Relaxed structures: Pm-3m KZnF3(110) on F-43m GaAs(110)

1 cell of KZnF3(110) on 1 of GaAs(110), with [001] along [1-10]; the film is strained by −1.0% and −1.0% in the plane and +1.0% along its normal. The learned potential PET-MAD placed the film on the substrate, for up to three pairs of terminations. DFT then relaxed up to 6 Å on each side of the interface, with the rest of the substrate held and the rest of the film rigid, and the same atoms of each slab alone.

The interface (12 As, 21 F, 12 Ga, 7 K and 7 Zn atoms), relaxed in r2SCAN+rVV10:
59
Lattice="3.9949 0 0 0 5.6497 0 0 0 57.6" pbc="T T F"
As 3.987 1.229 7.017
Ga 1.99 2.421 7.686
Ga 3.994 0.015 9.171
As 1.995 4.246 9.271
As 3.994 1.387 11.236
Ga 1.997 2.811 11.268
Ga 0 0 13.25
As 1.998 4.237 13.25
As 0 1.412 15.247
Ga 1.998 2.825 15.247
Ga 0 0 17.245
As 1.998 4.237 17.245
As 0 1.412 19.242
Ga 1.998 2.825 19.242
Ga 0 0 21.24
As 1.998 4.237 21.24
As 0 1.412 23.237
Ga 1.998 2.825 23.237
As 1.997 4.231 25.247
Ga 3.994 5.647 25.227
As 3.993 1.442 27.21
Ga 1.996 2.853 27.286
Ga 3.994 5.445 28.975
As 1.996 4.105 29.382
F 0.012 0.826 30.748
K 2.017 2.142 32.062
Zn 0.023 5.103 32.141
F 2.02 5.085 32.349
F 0.021 3.537 33.336
F 0.022 0.8 33.631
Zn 0.021 2.302 34.95
F 2.019 2.343 34.974
K 2.019 5.126 35.013
F 0.021 0.894 36.394
F 0.021 3.719 36.394
K 2.019 2.307 37.835
Zn 0.021 5.132 37.835
F 2.019 5.132 37.835
F 0.021 0.894 39.276
F 0.021 3.719 39.276
Zn 0.021 2.307 40.717
F 2.019 2.307 40.717
K 2.019 5.132 40.717
F 0.021 0.894 42.157
F 0.021 3.719 42.157
K 2.019 2.307 43.598
Zn 0.021 5.132 43.598
F 2.019 5.132 43.598
F 0.021 0.894 45.039
F 0.021 3.719 45.039
Zn 0.021 2.306 46.486
F 2.018 2.331 46.479
K 2.019 5.096 46.453
F 0.021 0.757 47.752
F 0.02 3.591 48.071
Zn 0.021 5.157 49.308
K 2.016 2.134 49.423
F 2.018 4.838 49.384
F 0.018 0.929 50.525

The strained slab of Pm-3m KZnF3(110) alone (21 F, 7 K and 7 Zn atoms), relaxed in r2SCAN+rVV10:
35
Lattice="3.9949 0 0 0 5.6497 0 0 0 33.6" pbc="T T F"
F 0.019 0.989 7.007
K 2.016 2.203 8.072
F 2.017 4.907 8.138
Zn 0.019 5.217 8.219
F 0.019 3.636 9.431
F 0.019 0.808 9.776
Zn 0.02 2.365 11.027
F 2.017 2.393 11.034
K 2.017 5.157 11.067
F 0.021 0.954 12.475
F 0.021 3.779 12.475
K 2.018 2.366 13.916
Zn 0.021 5.191 13.916
F 2.018 5.191 13.916
F 0.021 0.954 15.357
F 0.021 3.779 15.357
Zn 0.021 2.366 16.798
F 2.018 2.366 16.798
K 2.018 5.191 16.798
F 0.021 0.954 18.238
F 0.021 3.779 18.238
K 2.018 2.366 19.679
Zn 0.021 5.191 19.679
F 2.018 5.191 19.679
F 0.021 0.954 21.12
F 0.021 3.779 21.12
K 2.018 5.155 22.535
Zn 0.02 2.365 22.567
F 2.018 2.391 22.56
F 0.02 0.816 23.833
F 0.019 3.65 24.152
Zn 0.02 5.217 25.389
K 2.015 2.194 25.504
F 2.017 4.898 25.465
F 0.018 0.989 26.606
